Relaxed structures: Ga(010) on ZrN(001) (rock salt structure)

The metal film is strained to fit the substrate, and the learned potential PET-MAD placed it. DFT then relaxed the substrate's upper half and the film's two nearest planes, with the rest of the film rigid.

The strained film alone (60 Ga atoms), relaxed in r2SCAN+rVV10:
60
Lattice="3.2365 9.7096 0 -9.7096 3.2365 0 0 0 29.7827" pbc="T T F"
Ga 0.982 7.703 14.671
Ga -7.129 8.883 14.84
Ga -1.222 0.437 14.872
Ga -6.564 4.346 14.921
Ga -8.2 6.415 14.926
Ga -2.864 2.499 14.951
Ga -2.616 9.499 15.911
Ga -2.044 4.897 15.977
Ga -4.109 11.762 16.195
Ga -4.496 4.634 16.545
Ga -0.017 9.7 16.55
Ga -8.798 4.083 16.601
Ga 0.577 5.154 16.571
Ga -6.152 6.744 16.607
Ga -3.552 7.16 16.634
Ga -5.172 9.326 16.595
Ga -6.817 11.382 16.597
Ga -0.685 2.791 16.657
Ga -0.936 7.285 16.657
Ga -4.821 2.085 16.775
Ga -1.638 2.698 19.013
Ga -7.988 4.102 19.013
Ga -3.457 4.75 19.013
Ga 1.074 5.397 19.013
Ga -6.816 6.582 19.013
Ga -2.285 7.229 19.013
Ga 2.246 7.876 19.013
Ga -4.104 9.281 19.013
Ga 0.427 9.928 19.013
Ga -2.933 11.76 19.013
Ga -0.544 0.542 20.438
Ga -3.903 2.374 20.438
Ga 0.628 3.021 20.438
Ga -5.722 4.426 20.438
Ga -1.191 5.073 20.438
Ga -4.551 6.905 20.438
Ga -0.02 7.553 20.438
Ga -6.37 8.957 20.438
Ga -1.838 9.604 20.438
Ga -5.198 11.436 20.438
Ga -3.133 2.484 22.795
Ga -6.493 4.316 22.795
Ga -1.962 4.963 22.795
Ga -8.311 6.368 22.795
Ga -3.78 7.015 22.795
Ga 0.751 7.663 22.795
Ga -7.14 8.847 22.795
Ga -2.609 9.494 22.795
Ga 1.922 10.142 22.795
Ga -4.428 11.546 22.795
Ga -5.399 2.161 24.22
Ga -0.867 2.808 24.22
Ga -8.758 3.992 24.22
Ga -4.227 4.64 24.22
Ga 0.304 5.287 24.22
Ga -6.046 6.692 24.22
Ga -1.515 7.339 24.22
Ga -4.874 9.171 24.22
Ga -0.343 9.818 24.22
Ga -6.693 11.223 24.22

The substrate's slab alone (40 N and 40 Zr atoms), relaxed in r2SCAN+rVV10:
80
Lattice="3.2365 9.7096 0 -9.7096 3.2365 0 0 0 29.7827" pbc="T T F"
N 0 -0.001 5.5
N -6.473 3.236 5.5
N -3.236 3.236 5.5
N 0 3.236 5.5
N -6.473 6.473 5.5
N -3.236 6.473 5.5
N 0 6.473 5.5
N -6.473 9.709 5.5
N -3.236 9.709 5.5
N 0 9.709 5.5
Zr -4.855 1.618 5.649
Zr -1.618 1.618 5.649
Zr -8.091 4.854 5.649
Zr -4.855 4.854 5.649
Zr -1.618 4.854 5.649
Zr 1.618 4.855 5.649
Zr -4.855 8.091 5.649
Zr -1.618 8.091 5.649
Zr 1.618 8.091 5.649
Zr -4.855 11.328 5.649
Zr 0 0 7.828
N -4.855 1.618 7.828
N -1.618 1.618 7.828
Zr -6.473 3.236 7.828
Zr -3.236 3.236 7.828
Zr 0 3.236 7.828
N -8.091 4.855 7.828
N -4.855 4.855 7.828
N -1.618 4.855 7.828
N 1.618 4.855 7.828
Zr -6.473 6.473 7.828
Zr -3.236 6.473 7.828
Zr 0 6.473 7.828
N -4.855 8.091 7.828
N -1.618 8.091 7.828
N 1.618 8.091 7.828
Zr -6.473 9.71 7.828
Zr -3.236 9.71 7.828
Zr 0 9.71 7.828
N -4.855 11.328 7.828
N -0.001 -0.001 10.146
Zr -4.856 1.618 10.105
Zr -1.619 1.617 10.105
N -6.474 3.236 10.146
N -3.237 3.236 10.146
N -0.001 3.236 10.146
Zr -8.092 4.854 10.105
Zr -4.855 4.854 10.105
Zr -1.619 4.854 10.105
Zr 1.618 4.854 10.105
N -6.474 6.472 10.146
N -3.237 6.472 10.146
N -0.001 6.472 10.146
Zr -4.855 8.091 10.105
Zr -1.619 8.091 10.105
Zr 1.618 8.091 10.105
N -6.474 9.709 10.146
N -3.237 9.709 10.146
N -0.001 9.709 10.146
Zr -4.856 11.327 10.105
Zr -6.474 3.235 12.303
Zr -3.237 3.235 12.303
Zr -0.001 3.235 12.303
Zr -6.474 6.472 12.303
Zr -3.237 6.472 12.303
Zr -0.001 6.472 12.303
Zr -6.474 9.708 12.303
Zr -3.237 9.708 12.303
Zr -0.001 9.708 12.303
Zr 3.236 9.708 12.303
N -1.619 1.617 12.45
N -8.092 4.853 12.45
N -4.856 4.853 12.45
N -1.619 4.853 12.45
N 1.617 4.853 12.45
N -4.856 8.09 12.45
N -1.619 8.09 12.45
N 1.617 8.09 12.45
N -4.856 11.326 12.45
N -1.619 11.326 12.45

The strained film alone (60 Ga atoms), relaxed in r2SCAN+rVV10:
60
Lattice="3.2365 9.7096 0 -9.7096 3.2365 0 0 0 29.7827" pbc="T T F"
Ga -6.612 4.297 14.734
Ga -2.081 4.944 14.734
Ga -7.259 8.828 14.734
Ga -2.728 9.475 14.734
Ga 1.803 10.122 14.734
Ga -3.036 2.494 14.755
Ga -8.215 6.378 14.755
Ga -3.684 7.025 14.755
Ga 0.847 7.673 14.755
Ga -4.331 11.556 14.755
Ga -5.314 2.166 16.124
Ga -0.783 2.813 16.124
Ga -8.87 3.971 16.117
Ga -4.339 4.618 16.117
Ga 0.192 5.265 16.117
Ga -5.961 6.697 16.124
Ga -1.43 7.344 16.124
Ga -4.986 9.149 16.117
Ga -0.455 9.796 16.117
Ga -6.608 11.228 16.124
Ga -1.655 2.697 18.496
Ga -8.005 4.102 18.496
Ga -3.474 4.749 18.496
Ga 1.057 5.396 18.496
Ga -6.834 6.581 18.496
Ga -2.302 7.228 18.496
Ga 2.229 7.875 18.496
Ga -4.121 9.28 18.496
Ga 0.41 9.927 18.496
Ga -2.95 11.759 18.496
Ga -0.561 0.541 19.921
Ga -3.921 2.373 19.921
Ga 0.61 3.021 19.921
Ga -5.739 4.425 19.921
Ga -1.208 5.073 19.921
Ga -4.568 6.905 19.921
Ga -0.037 7.552 19.921
Ga -6.387 8.956 19.921
Ga -1.856 9.604 19.921
Ga -5.215 11.436 19.921
Ga -3.15 2.483 22.278
Ga -6.51 4.315 22.278
Ga -1.979 4.963 22.278
Ga -8.329 6.367 22.278
Ga -3.798 7.015 22.278
Ga 0.734 7.662 22.278
Ga -7.157 8.846 22.278
Ga -2.626 9.494 22.278
Ga 1.905 10.141 22.278
Ga -4.445 11.546 22.278
Ga -5.416 2.16 23.703
Ga -0.885 2.807 23.703
Ga -8.776 3.992 23.703
Ga -4.244 4.639 23.703
Ga 0.287 5.286 23.703
Ga -6.063 6.691 23.703
Ga -1.532 7.338 23.703
Ga -4.892 9.17 23.703
Ga -0.36 9.817 23.703
Ga -6.71 11.222 23.703
